Relaxed structures from a DFT study of As on S's site in free-standing monolayer 1T-PtS2

They can include metastable forms and reference structures, such as a clean host or a free molecule. Learned potentials proposed many of the starting structures, and made any amorphous part.

A slab (AsPt25S49, charge +2, net moment 1 μB), relaxed in r2SCAN+rVV10:
75
Lattice="17.6178 0 0 -8.8089 15.2574 0 0 0 18" pbc="T T F"
S 0 4.143 7.533
S 1.705 1.006 7.646
S 15.915 1.007 7.647
S -1.77 7.146 7.605
S 1.771 7.145 7.604
S 7.042 10.146 7.647
S 10.577 10.146 7.648
S -3.531 10.18 7.645
S 0 10.195 7.635
S 3.532 10.18 7.644
S -5.294 13.236 7.64
S 5.295 13.236 7.64
S 8.81 13.161 7.627
S 5.252 1.018 7.66
S 8.81 1.022 7.674
S 12.368 1.018 7.661
S 7.034 4.036 7.701
S 10.585 4.037 7.702
S 3.494 4.052 7.679
S 14.124 4.052 7.679
S 5.283 7.103 7.663
S 8.81 7.084 7.672
S 12.335 7.103 7.664
S -1.766 13.237 7.651
S 1.767 13.237 7.65
Pt 0 6.143 8.836
Pt 7.034 0.007 8.902
Pt 10.585 0.007 8.902
Pt 8.81 3.041 8.94
Pt -1.613 3.055 8.871
Pt 1.614 3.055 8.868
Pt 5.233 3.051 8.912
Pt 12.386 3.051 8.913
Pt -3.505 6.092 8.879
Pt 3.506 6.091 8.878
Pt 7.041 6.085 8.921
Pt 10.578 6.085 8.922
Pt 5.283 9.145 8.898
Pt 8.809 9.133 8.892
Pt 12.336 9.145 8.899
Pt -1.762 9.171 8.876
Pt 1.763 9.17 8.875
Pt -3.531 12.214 8.888
Pt 0.001 12.221 8.891
Pt 3.532 12.214 8.888
Pt 7.061 12.191 8.874
Pt 10.558 12.191 8.874
Pt -5.317 15.256 8.9
Pt 5.319 15.256 8.9
Pt 0.001 0 8.953
S -1.704 5.099 10.122
S 1.705 5.098 10.121
S -3.51 8.124 10.122
S 0.001 8.146 10.11
S 3.511 8.124 10.121
S 7.047 8.126 10.147
S 10.571 8.127 10.148
S -5.297 11.19 10.126
S -1.767 11.197 10.129
S 1.768 11.197 10.129
S 5.298 11.19 10.126
S 8.81 11.167 10.135
S -3.547 14.25 10.134
S 3.548 14.249 10.134
S 0.001 14.256 10.138
S 3.42 2.033 10.152
S 7.01 2.039 10.158
S 10.608 2.039 10.159
S 14.198 2.033 10.154
S 5.254 5.086 10.162
S 8.809 5.084 10.178
S 12.365 5.087 10.163
S -7.043 14.21 10.168
S 7.045 14.21 10.168
As -0.001 1.95 10.467

A slab (AsPt25S49, net moment 1 μB), relaxed in r2SCAN+rVV10:
75
Lattice="17.6178 0 0 -8.8089 15.2574 0 0 0 18" pbc="T T F"
S 8.808 1.015 7.744
S 3.587 4.107 7.705
S 7.055 4.069 7.729
S 10.561 4.069 7.729
S 14.028 4.107 7.706
S 5.288 7.129 7.729
S 8.808 7.121 7.72
S 12.327 7.129 7.729
S -3.522 10.174 7.745
S -0.001 10.173 7.749
S 3.52 10.174 7.746
S 7.042 10.166 7.73
S 10.574 10.166 7.73
S -1.762 13.223 7.749
S 1.761 13.224 7.75
S 8.808 13.15 7.708
S 1.743 1.028 7.849
S 5.277 1.013 7.763
S 12.339 1.013 7.764
S -0.002 4.049 7.848
S -1.756 7.117 7.762
S 1.754 7.117 7.762
S -5.287 13.232 7.765
S 5.285 13.233 7.765
S 15.873 1.029 7.85
Pt 7.048 -0.001 8.996
Pt 10.567 -0.001 8.996
Pt 5.301 3.057 8.989
Pt 8.808 3.052 8.983
Pt 12.313 3.058 8.99
Pt -0.001 6.113 9.032
Pt 3.537 6.116 8.989
Pt 7.051 6.106 8.97
Pt 10.565 6.106 8.97
Pt 14.079 6.117 8.99
Pt 8.808 9.15 8.971
Pt -5.287 9.155 8.984
Pt -1.763 9.158 8.996
Pt 1.761 9.158 8.996
Pt 5.285 9.155 8.984
Pt -3.522 12.205 8.997
Pt -0.001 12.207 8.994
Pt 3.52 12.205 8.997
Pt 7.042 12.189 8.992
Pt 10.573 12.189 8.992
Pt -5.28 15.254 9.034
Pt 5.277 15.254 9.035
Pt 1.807 3.079 9.074
Pt 15.807 3.08 9.077
Pt 8.808 15.206 9.077
S 7.054 2.035 10.239
S 10.561 2.035 10.239
S 5.301 5.096 10.226
S 8.808 5.09 10.22
S 12.315 5.096 10.227
S -3.529 8.146 10.239
S 3.527 8.145 10.24
S 7.05 8.136 10.221
S 10.566 8.136 10.221
S -5.282 11.182 10.24
S -1.762 11.19 10.24
S 1.76 11.19 10.24
S 5.28 11.182 10.241
S 8.808 11.17 10.228
S -0.001 14.24 10.24
As -0.001 2.036 10.295
S 3.573 2.046 10.272
S 14.041 2.045 10.274
S -1.797 5.128 10.273
S 1.795 5.126 10.271
S -0.001 8.156 10.251
S -7.031 14.192 10.273
S -3.509 14.232 10.251
S 3.507 14.232 10.252
S 7.029 14.192 10.274

A slab (AsPt25S49, net moment 1 μB), relaxed in r2SCAN+rVV10:
75
Lattice="17.6178 0 0 -8.8089 15.2574 0 0 0 18" pbc="T T F"
S 3.589 4.102 7.628
S 14.045 4.097 7.636
S 1.771 7.131 7.646
S 8.812 13.142 7.623
S 1.711 1.042 7.742
S 5.263 1.021 7.69
S 8.802 1.023 7.679
S 12.338 1.018 7.663
S 15.876 1.004 7.684
S 0.017 4.076 7.664
S 7.06 4.059 7.684
S 10.567 4.061 7.685
S -1.763 7.124 7.652
S 5.305 7.12 7.655
S 8.82 7.109 7.673
S 12.332 7.124 7.678
S -3.532 10.178 7.672
S -0.005 10.181 7.653
S 3.529 10.172 7.652
S 7.055 10.153 7.655
S 10.583 10.161 7.678
S -5.299 13.239 7.689
S -1.773 13.233 7.668
S 1.757 13.228 7.656
S 5.286 13.216 7.656
Pt 3.501 0.01 8.946
Pt 7.037 0.004 8.921
Pt 10.571 0.001 8.909
Pt -1.72 3.04 8.889
Pt 8.812 3.048 8.935
Pt 1.743 3.089 8.949
Pt 5.28 3.061 8.922
Pt 12.348 3.052 8.91
Pt -3.517 6.096 8.904
Pt 0.009 6.117 8.893
Pt 3.534 6.115 8.896
Pt 7.055 6.1 8.915
Pt 10.577 6.098 8.925
Pt 8.814 9.146 8.913
Pt -5.281 9.152 8.927
Pt -1.762 9.159 8.903
Pt 1.762 9.162 8.895
Pt 5.289 9.151 8.901
Pt -3.531 12.213 8.919
Pt -0.005 12.212 8.904
Pt 3.521 12.205 8.899
Pt 7.043 12.186 8.901
Pt 10.564 12.198 8.921
Pt 5.288 15.246 8.907
Pt 8.778 15.242 8.966
S 14.125 2.028 10.146
S -1.738 5.078 10.14
S 0.003 8.147 10.141
S 3.52 8.145 10.145
S 1.758 11.192 10.144
S 5.275 11.183 10.149
S 3.522 14.235 10.147
S 7.042 2.033 10.178
S 10.588 2.027 10.168
S 3.516 2.056 10.182
S 1.771 5.127 10.153
S 5.284 5.099 10.158
S 8.813 5.086 10.175
S 12.347 5.082 10.164
S -3.507 8.13 10.16
S 7.046 8.136 10.154
S 10.574 8.132 10.17
S -5.281 11.188 10.175
S -1.762 11.191 10.151
S 8.8 11.177 10.155
S -7.061 14.218 10.185
S -3.53 14.244 10.167
S -0.001 14.242 10.154
S 7.023 14.2 10.162
As 0.035 1.997 10.377

A slab (AsPt25S49, charge +1, net moment 2 μB), relaxed in r2SCAN+rVV10:
75
Lattice="17.6178 0 0 -8.8089 15.2574 0 0 0 18" pbc="T T F"
S 1.752 1.023 7.609
S 5.28 1.017 7.61
S 8.81 1.021 7.621
S 12.339 1.017 7.61
S 15.866 1.022 7.61
S 0 4.055 7.61
S 3.559 4.088 7.605
S 7.054 4.066 7.632
S 10.566 4.066 7.633
S 14.062 4.087 7.607
S -1.759 7.114 7.611
S 1.76 7.114 7.61
S 5.287 7.126 7.632
S 8.81 7.12 7.633
S 12.333 7.126 7.633
S -3.526 10.169 7.622
S 0.001 10.17 7.613
S 3.528 10.169 7.621
S 7.043 10.169 7.633
S 10.576 10.168 7.633
S -5.288 13.228 7.61
S -1.761 13.223 7.613
S 1.763 13.223 7.613
S 5.289 13.228 7.61
S 8.81 13.186 7.606
Pt 0 0.046 8.875
Pt 3.521 0.002 8.856
Pt 7.046 0 8.858
Pt 10.574 0 8.858
Pt 14.098 0.002 8.856
Pt -1.722 3.027 8.876
Pt 1.725 3.029 8.874
Pt 8.81 3.05 8.878
Pt 5.277 3.056 8.857
Pt 12.343 3.055 8.858
Pt 0.001 6.098 8.856
Pt 3.523 6.092 8.858
Pt 7.048 6.103 8.875
Pt 10.572 6.103 8.876
Pt 14.097 6.091 8.859
Pt -5.283 9.155 8.878
Pt -1.76 9.151 8.858
Pt 1.762 9.151 8.858
Pt 5.285 9.155 8.878
Pt 8.81 9.155 8.876
Pt -3.524 12.207 8.858
Pt 0.001 12.205 8.858
Pt 3.526 12.207 8.858
Pt 7.056 12.213 8.858
Pt 10.563 12.213 8.858
S 3.512 2.028 10.113
S 7.035 2.033 10.109
S 10.584 2.033 10.109
S 14.107 2.027 10.114
S -1.748 5.077 10.114
S 1.751 5.077 10.113
S 5.283 5.083 10.116
S 8.81 5.087 10.123
S 12.337 5.083 10.118
S -3.515 8.126 10.11
S 0.001 8.13 10.099
S 3.517 8.126 10.109
S 7.049 8.136 10.123
S 10.57 8.136 10.123
S -5.29 11.2 10.109
S -1.763 11.187 10.101
S 1.765 11.187 10.101
S 5.291 11.2 10.109
S 8.81 11.194 10.117
S -3.528 14.243 10.099
S 0.001 14.242 10.101
S 3.529 14.243 10.099
S -7.047 14.255 10.113
S 7.049 14.255 10.114
As 0.002 2.035 10.395

A slab (AsPt25S49, charge +1), relaxed in r2SCAN+rVV10:
75
Lattice="17.6178 0 0 -8.8089 15.2574 0 0 0 18" pbc="T T F"
S 1.746 0.98 7.625
S 5.276 1.016 7.646
S -0.029 4.115 7.579
S 14.07 4.081 7.639
S -1.775 7.147 7.606
S 1.766 7.134 7.622
S 12.31 7.109 7.631
S -3.526 10.177 7.628
S 0.01 10.192 7.636
S 10.555 10.15 7.63
S -5.279 13.211 7.628
S -1.75 13.234 7.644
S 8.808 13.17 7.625
S 8.821 1.023 7.674
S 12.377 1.022 7.685
S 15.94 1.05 7.725
S 7.034 4.047 7.693
S 10.565 4.044 7.687
S 3.511 4.061 7.669
S 5.272 7.113 7.678
S 8.787 7.097 7.666
S 3.536 10.185 7.662
S 7.029 10.165 7.671
S 1.783 13.241 7.661
S 5.31 13.253 7.683
Pt 1.655 3.021 8.822
Pt -0.017 6.135 8.849
Pt 7.047 0.003 8.898
Pt 10.592 0.01 8.914
Pt 14.141 0.02 8.942
Pt 5.243 3.045 8.905
Pt 8.804 3.044 8.935
Pt -1.687 3.11 8.93
Pt 12.36 3.065 8.916
Pt -3.53 6.119 8.869
Pt 3.498 6.082 8.891
Pt 7.031 6.09 8.925
Pt 10.561 6.093 8.903
Pt 5.278 9.15 8.919
Pt 8.799 9.14 8.896
Pt 12.327 9.148 8.871
Pt -1.761 9.17 8.87
Pt 1.764 9.165 8.884
Pt -3.517 12.205 8.878
Pt 0.012 12.218 8.892
Pt 3.541 12.219 8.909
Pt 7.065 12.202 8.91
Pt 10.579 12.18 8.877
Pt -5.291 15.235 8.88
Pt -8.746 15.253 8.968
S 3.434 2.013 10.126
S -1.757 5.148 10.131
S 1.693 5.057 10.112
S 12.343 5.108 10.146
S -3.522 8.144 10.109
S -0.004 8.147 10.114
S 3.503 8.117 10.14
S 10.571 8.133 10.129
S -5.277 11.176 10.117
S -1.756 11.194 10.126
S 1.77 11.193 10.137
S 8.826 11.17 10.14
S -3.528 14.237 10.128
S 0.006 14.251 10.142
S 7.013 2.032 10.156
S 10.59 2.043 10.169
S 14.142 2.067 10.181
S 5.251 5.074 10.164
S 8.802 5.087 10.171
S 7.043 8.127 10.161
S 5.293 11.188 10.161
S -7.004 14.185 10.152
S 7.079 14.222 10.188
S 3.55 14.254 10.156
As -0.082 1.956 10.421

A slab (AsPt25S49, charge +1, net moment 2 μB), relaxed in r2SCAN+rVV10:
75
Lattice="17.6178 0 0 -8.8089 15.2574 0 0 0 18" pbc="T T F"
S 5.258 1.008 7.728
S 8.809 1.013 7.713
S 12.36 1.009 7.728
S 7.052 4.048 7.7
S 10.565 4.048 7.701
S 0 4.082 7.749
S 3.57 4.09 7.671
S 14.047 4.09 7.672
S -1.757 7.129 7.686
S 1.756 7.128 7.685
S 5.29 7.119 7.673
S 8.808 7.105 7.672
S 12.326 7.119 7.674
S -3.526 10.181 7.689
S -0.001 10.186 7.694
S 3.524 10.181 7.689
S 7.044 10.163 7.675
S 10.572 10.163 7.675
S -5.292 13.24 7.724
S -1.765 13.231 7.709
S 1.764 13.231 7.709
S 5.291 13.24 7.723
S 8.808 13.164 7.676
S 1.719 1.021 7.817
S 15.9 1.022 7.818
Pt 5.275 3.058 8.946
Pt 12.342 3.058 8.947
Pt 3.528 6.108 8.922
Pt 7.048 6.095 8.924
Pt 10.568 6.095 8.925
Pt 14.089 6.109 8.923
Pt 5.285 9.15 8.927
Pt 8.808 9.141 8.915
Pt 12.331 9.15 8.927
Pt -1.764 9.165 8.934
Pt 1.762 9.165 8.934
Pt 0 12.213 8.949
Pt 3.525 12.207 8.95
Pt 7.047 12.181 8.944
Pt 10.571 12.181 8.945
Pt 7.042 0.001 8.959
Pt 10.576 0.002 8.958
Pt 8.808 3.045 8.957
Pt -1.753 3.09 9.02
Pt 1.754 3.089 9.019
Pt -0.001 6.132 8.952
Pt -3.525 12.207 8.951
Pt -5.294 15.251 9.005
Pt 5.294 15.251 9.005
Pt 8.809 15.19 9.083
S 3.531 2.047 10.242
S 7.035 2.041 10.202
S 10.582 2.041 10.202
S 14.086 2.048 10.241
S -1.77 5.136 10.212
S 1.769 5.135 10.212
S 5.285 5.099 10.182
S 8.808 5.091 10.184
S 12.331 5.099 10.183
S -3.525 8.134 10.169
S 3.524 8.133 10.168
S 7.049 8.127 10.165
S 10.567 8.128 10.165
S -0.001 8.161 10.185
S -5.287 11.171 10.184
S -1.764 11.188 10.188
S 1.763 11.188 10.187
S 5.286 11.171 10.184
S 8.808 11.154 10.181
S -3.517 14.232 10.211
S 0 14.246 10.197
S 3.517 14.232 10.211
As -0.001 1.994 10.329
S -7.024 14.167 10.257
S 7.025 14.168 10.256

A slab (AsPt25S49, charge +1), relaxed in r2SCAN+rVV10:
75
Lattice="17.6178 0 0 -8.8089 15.2574 0 0 0 18" pbc="T T F"
S 3.57 4.095 7.727
S 7.05 4.059 7.711
S 10.571 4.059 7.711
S 14.051 4.095 7.728
S 5.279 7.127 7.711
S 8.811 7.121 7.686
S 12.342 7.126 7.711
S 7.04 10.176 7.712
S 10.581 10.176 7.712
S 8.81 13.171 7.729
S 5.273 1.003 7.784
S 8.811 1.002 7.752
S 12.348 1.003 7.785
S -1.741 7.116 7.785
S 1.744 7.116 7.785
S -3.509 10.18 7.752
S 0.001 10.175 7.775
S 3.512 10.18 7.752
S -5.278 13.242 7.785
S -1.758 13.222 7.775
S 1.761 13.222 7.775
S 5.282 13.242 7.786
S 1.753 1.023 7.894
S 15.868 1.024 7.895
S 0.001 4.057 7.894
Pt 7.053 6.106 8.941
Pt 10.568 6.106 8.941
Pt 8.81 9.149 8.942
Pt 5.309 3.058 8.994
Pt 8.81 3.051 8.971
Pt 12.312 3.058 8.995
Pt 3.542 6.119 8.994
Pt 14.079 6.119 8.995
Pt -5.283 9.155 8.972
Pt -1.761 9.16 9.016
Pt 1.764 9.16 9.016
Pt 5.287 9.155 8.972
Pt -3.518 12.203 9.016
Pt 0.002 12.206 9.021
Pt 3.521 12.203 9.016
Pt 7.043 12.184 8.996
Pt 10.578 12.184 8.996
Pt -1.756 15.255 9.015
Pt 1.759 15.255 9.016
Pt 1.835 3.093 9.133
Pt 15.785 3.093 9.134
Pt 0.002 6.121 9.074
Pt -5.268 15.249 9.074
Pt 5.271 15.249 9.074
Pt 8.811 15.175 9.134
As 0.002 2.035 10.205
S 7.061 2.048 10.237
S 10.56 2.049 10.237
S 5.317 5.103 10.221
S 8.81 5.098 10.192
S 12.304 5.103 10.222
S -3.54 8.141 10.238
S 3.543 8.141 10.237
S 7.059 8.131 10.193
S 10.562 8.131 10.193
S -5.289 11.171 10.238
S 5.292 11.171 10.238
S 8.811 11.154 10.223
S 3.602 2.049 10.312
S 14.018 2.049 10.313
S -1.811 5.146 10.313
S 1.814 5.146 10.312
S 0.002 8.162 10.279
S -1.764 11.187 10.263
S 1.767 11.187 10.263
S -7.019 14.167 10.313
S -3.501 14.228 10.279
S 0.001 14.245 10.262
S 3.504 14.228 10.28
S 7.023 14.167 10.314

A slab (AsPt25S49, charge +1), relaxed in HSE06:
75
Lattice="17.6268 0 0 -8.8134 15.2653 0 0 0 18" pbc="T T F"
S 7.057 4.064 7.74
S 10.57 4.064 7.74
S 5.285 7.133 7.74
S 8.813 7.124 7.712
S 12.342 7.133 7.74
S 7.042 10.176 7.74
S 10.585 10.176 7.74
S 5.28 1.003 7.81
S 8.814 1.002 7.784
S 12.348 1.003 7.811
S 3.576 4.1 7.754
S 14.051 4.1 7.755
S -1.746 7.124 7.811
S 1.745 7.123 7.81
S -3.512 10.185 7.784
S 0 10.182 7.804
S 3.511 10.185 7.784
S -5.28 13.245 7.81
S -1.759 13.228 7.805
S 1.759 13.228 7.805
S 5.28 13.245 7.811
S 8.813 13.172 7.754
S 1.757 1.021 7.904
S 15.87 1.022 7.905
S -0.001 4.063 7.905
Pt 5.319 3.061 8.999
Pt 8.813 3.054 8.981
Pt 12.308 3.061 9
Pt 3.548 6.129 8.999
Pt 7.059 6.111 8.951
Pt 10.568 6.111 8.951
Pt 14.079 6.129 9
Pt -5.289 9.159 8.981
Pt -1.763 9.166 9.025
Pt 1.763 9.166 9.025
Pt 5.289 9.159 8.98
Pt 8.813 9.15 8.951
Pt -3.52 12.209 9.025
Pt 0 12.212 9.032
Pt 3.52 12.209 9.025
Pt 7.042 12.182 9
Pt 10.585 12.181 9
Pt -1.757 15.262 9.026
Pt 1.757 15.262 9.026
Pt 1.849 3.103 9.111
Pt 15.777 3.104 9.112
Pt 0 6.126 9.074
Pt 8.814 15.166 9.111
Pt -5.271 15.255 9.074
Pt 5.271 15.256 9.075
As 0 2.036 10.109
S 7.065 2.048 10.229
S 10.562 2.048 10.229
S 5.32 5.107 10.206
S 8.813 5.1 10.182
S 12.306 5.107 10.207
S -3.543 8.148 10.229
S 3.543 8.148 10.228
S 7.061 8.136 10.182
S 10.566 8.136 10.182
S -5.292 11.176 10.229
S 5.292 11.176 10.229
S 8.813 11.157 10.207
S 3.603 2.055 10.286
S 14.023 2.055 10.288
S -1.819 5.146 10.287
S 1.819 5.146 10.286
S 0 8.162 10.265
S -1.766 11.193 10.253
S 1.766 11.193 10.253
S -7.029 14.171 10.287
S -3.508 14.237 10.266
S 3.508 14.237 10.266
S 7.029 14.171 10.287
S 0 14.251 10.253

A slab (AsPt25S49, charge +1, net moment 2 μB), relaxed in HSE06:
75
Lattice="17.6268 0 0 -8.8134 15.2653 0 0 0 18" pbc="T T F"
S 1.756 1.021 7.616
S 5.286 1.019 7.632
S 8.813 1.021 7.645
S 12.341 1.018 7.631
S 15.871 1.021 7.616
S 0 4.06 7.616
S 3.56 4.09 7.621
S 14.067 4.09 7.621
S -1.762 7.12 7.631
S 1.762 7.12 7.631
S -3.528 10.176 7.646
S 0 10.177 7.64
S 3.528 10.176 7.646
S -5.29 13.232 7.633
S -1.763 13.23 7.64
S 1.763 13.23 7.64
S 5.29 13.232 7.633
S 8.813 13.192 7.623
S 7.056 4.068 7.652
S 10.571 4.068 7.652
S 5.288 7.13 7.652
S 8.813 7.125 7.651
S 12.339 7.13 7.652
S 7.046 10.176 7.654
S 10.581 10.176 7.654
Pt 0 6.1 8.85
Pt 0 0.039 8.859
Pt 3.521 0.003 8.852
Pt 7.049 0.001 8.863
Pt 10.578 0.001 8.863
Pt 14.105 0.002 8.851
Pt -1.731 3.033 8.856
Pt 1.731 3.033 8.856
Pt 5.281 3.058 8.859
Pt 8.814 3.051 8.878
Pt 12.346 3.057 8.858
Pt 3.526 6.097 8.858
Pt 7.052 6.107 8.874
Pt 10.575 6.107 8.874
Pt 14.101 6.097 8.858
Pt -5.286 9.16 8.879
Pt -1.762 9.156 8.862
Pt 1.762 9.156 8.862
Pt 5.286 9.16 8.879
Pt 8.813 9.159 8.875
Pt -3.527 12.214 8.864
Pt 0 12.212 8.865
Pt 3.527 12.214 8.863
Pt 7.058 12.217 8.861
Pt 10.569 12.217 8.861
S 3.505 2.03 10.086
S 7.038 2.037 10.09
S 10.589 2.037 10.09
S 14.122 2.029 10.086
S -1.747 5.072 10.085
S 1.747 5.072 10.085
S 5.286 5.087 10.095
S 8.814 5.091 10.101
S 12.341 5.087 10.095
S -3.52 8.129 10.09
S 0 8.13 10.08
S 3.52 8.129 10.09
S 7.053 8.14 10.102
S 10.574 8.14 10.102
S -5.295 11.205 10.092
S -1.765 11.192 10.086
S 1.765 11.192 10.086
S 5.295 11.205 10.092
S 8.813 11.198 10.097
S -7.055 14.27 10.088
S -3.534 14.253 10.082
S 0 14.251 10.086
S 3.534 14.253 10.082
S 7.055 14.27 10.088
As 0 2.037 10.384

A slab (AsPt25S49, charge +1), relaxed in HSE06:
75
Lattice="17.6268 0 0 -8.8134 15.2653 0 0 0 18" pbc="T T F"
S 0.001 4.181 7.538
S -1.784 7.175 7.63
S 1.786 7.175 7.632
S 1.681 1.007 7.728
S 5.245 1.028 7.741
S 12.383 1.027 7.741
S 15.948 1.008 7.73
S 3.49 4.055 7.722
S 14.138 4.054 7.721
S 5.293 7.101 7.702
S 8.813 7.075 7.723
S 12.334 7.101 7.7
S 7.05 10.149 7.69
S 10.577 10.149 7.689
S -3.536 10.202 7.687
S 0.001 10.222 7.679
S 3.538 10.202 7.69
S -5.299 13.245 7.714
S 5.3 13.244 7.715
S 8.814 13.154 7.661
S -1.77 13.263 7.716
S 1.771 13.262 7.717
S 8.814 1.027 7.752
S 7.027 4.027 7.775
S 10.599 4.027 7.774
Pt 0 6.175 8.826
Pt -1.603 3.096 8.866
Pt 1.603 3.094 8.865
Pt -3.504 6.113 8.899
Pt 3.504 6.113 8.9
Pt 5.286 9.15 8.915
Pt 8.814 9.131 8.917
Pt 12.342 9.15 8.913
Pt -1.765 9.191 8.893
Pt 1.766 9.191 8.895
Pt -3.534 12.226 8.929
Pt 0 12.24 8.928
Pt 3.535 12.226 8.93
Pt 7.053 12.179 8.922
Pt 10.575 12.178 8.92
Pt 3.477 0 8.951
Pt 7.031 0.016 8.956
Pt 10.597 0.016 8.956
Pt 14.152 0 8.952
Pt 8.814 3.045 8.993
Pt 5.222 3.056 8.97
Pt 12.405 3.057 8.969
Pt 7.041 6.087 8.956
Pt 10.586 6.087 8.955
Pt 8.815 15.212 9.014
S -1.69 5.126 10.097
S 1.69 5.125 10.097
S -3.507 8.139 10.119
S 3.507 8.138 10.121
S 7.044 8.131 10.15
S 10.584 8.131 10.148
S 0 8.163 10.101
S -5.282 11.173 10.147
S -1.763 11.207 10.142
S 1.764 11.207 10.143
S 5.283 11.174 10.149
S 8.815 11.158 10.136
S 7.007 2.049 10.194
S 10.621 2.05 10.193
S 3.369 2.05 10.169
S 14.257 2.051 10.168
S 5.241 5.104 10.177
S 8.814 5.094 10.2
S 12.387 5.104 10.175
S -7.045 14.176 10.188
S 7.047 14.177 10.188
S -3.557 14.259 10.163
S 0 14.269 10.166
S 3.558 14.26 10.163
As 0.002 1.879 10.462

A slab (AsPt25S49, charge +1), relaxed in HSE06:
75
Lattice="17.6268 0 0 -8.8134 15.2653 0 0 0 18" pbc="T T F"
S 7.056 4.062 7.739
S 10.571 4.062 7.739
S 5.284 7.132 7.738
S 8.814 7.124 7.709
S 12.344 7.132 7.739
S 7.041 10.177 7.738
S 10.586 10.177 7.739
S 5.278 1.003 7.813
S 8.813 1.001 7.784
S 12.348 1.002 7.812
S 3.574 4.098 7.757
S 14.053 4.099 7.756
S -1.745 7.123 7.812
S 1.745 7.123 7.812
S -3.511 10.185 7.784
S 0 10.181 7.805
S 3.511 10.185 7.783
S -5.28 13.246 7.813
S -1.759 13.228 7.805
S 1.759 13.228 7.805
S 5.28 13.246 7.812
S 8.813 13.174 7.757
S 1.755 1.022 7.911
S 15.871 1.021 7.91
S 0 4.063 7.909
Pt 7.059 6.11 8.948
Pt 10.568 6.11 8.948
Pt 8.813 9.15 8.948
Pt 5.319 3.061 9
Pt 8.813 3.053 8.979
Pt 12.308 3.061 9
Pt 3.548 6.129 9
Pt 14.079 6.129 9
Pt -5.289 9.159 8.979
Pt -1.763 9.166 9.026
Pt 1.763 9.166 9.025
Pt 5.289 9.159 8.979
Pt -3.52 12.209 9.026
Pt 0 12.212 9.032
Pt 3.52 12.209 9.025
Pt 7.042 12.181 9
Pt 10.584 12.181 9
Pt -1.757 15.262 9.026
Pt 1.757 15.262 9.026
Pt 1.85 3.104 9.117
Pt 15.778 3.103 9.116
Pt 0 6.127 9.078
Pt 8.813 15.164 9.117
Pt -5.271 15.255 9.078
Pt 5.271 15.255 9.078
As 0 2.035 10.116
S 7.065 2.048 10.229
S 10.561 2.048 10.228
S 5.322 5.108 10.206
S 8.813 5.1 10.18
S 12.306 5.108 10.206
S -3.544 8.148 10.228
S 3.544 8.148 10.228
S 7.061 8.135 10.179
S 10.566 8.135 10.179
S -5.292 11.175 10.228
S 5.292 11.175 10.228
S 8.813 11.156 10.206
S 3.605 2.056 10.291
S 14.023 2.055 10.29
S -1.819 5.147 10.29
S 1.82 5.148 10.29
S 0 8.163 10.267
S -1.766 11.193 10.253
S 1.766 11.193 10.253
S -7.029 14.169 10.291
S -3.507 14.237 10.267
S 3.507 14.237 10.267
S 7.028 14.168 10.29
S 0 14.251 10.253

A slab (AsPt25S49, net moment 1 μB), relaxed in HSE06:
75
Lattice="17.6268 0 0 -8.8134 15.2653 0 0 0 18" pbc="T T F"
S 3.59 4.108 7.737
S 14.038 4.108 7.738
S 8.813 7.125 7.742
S 8.814 13.156 7.74
S 5.281 1.013 7.792
S 8.813 1.014 7.772
S 12.346 1.013 7.791
S 7.06 4.071 7.755
S 10.567 4.071 7.754
S -1.756 7.121 7.791
S 1.755 7.121 7.791
S 5.292 7.133 7.755
S 12.334 7.133 7.755
S -3.522 10.179 7.774
S 0 10.177 7.777
S 3.522 10.179 7.774
S 7.046 10.17 7.757
S 10.581 10.17 7.757
S -5.288 13.238 7.794
S -1.763 13.23 7.777
S 1.763 13.23 7.776
S 5.288 13.238 7.793
S 1.746 1.027 7.875
S 15.881 1.028 7.875
S -0.001 4.051 7.874
Pt 5.309 3.059 8.997
Pt 8.813 3.054 8.988
Pt 12.317 3.06 8.997
Pt 0 6.116 9.041
Pt 3.541 6.122 8.997
Pt 7.056 6.109 8.974
Pt 10.57 6.11 8.974
Pt 14.085 6.122 8.997
Pt -5.289 9.159 8.99
Pt -1.762 9.163 9.004
Pt 1.762 9.163 9.004
Pt 5.288 9.159 8.99
Pt 8.813 9.153 8.976
Pt -3.522 12.211 9.005
Pt 0 12.212 9.001
Pt 3.522 12.211 9.005
Pt 7.045 12.191 9
Pt 10.581 12.191 9
Pt -5.28 15.261 9.042
Pt -1.76 15.264 9.004
Pt 1.76 15.264 9.003
Pt 5.28 15.261 9.042
Pt 1.816 3.084 9.071
Pt 15.81 3.085 9.073
Pt 8.814 15.205 9.073
S 7.062 2.035 10.227
S 10.565 2.035 10.226
S 5.307 5.099 10.212
S 8.813 5.093 10.203
S 12.32 5.099 10.212
S 7.054 8.139 10.205
S 10.572 8.139 10.205
S -3.53 8.151 10.228
S 0 8.159 10.238
S 3.53 8.151 10.227
S -5.281 11.186 10.229
S -1.761 11.195 10.227
S 1.761 11.195 10.227
S 5.281 11.186 10.229
S 8.813 11.173 10.215
S -3.51 14.239 10.239
S 0 14.246 10.226
S 3.51 14.239 10.238
As 0 2.036 10.263
S 3.578 2.048 10.257
S 14.047 2.048 10.258
S -1.8 5.13 10.258
S 1.799 5.129 10.256
S -7.034 14.197 10.259
S 7.034 14.197 10.259
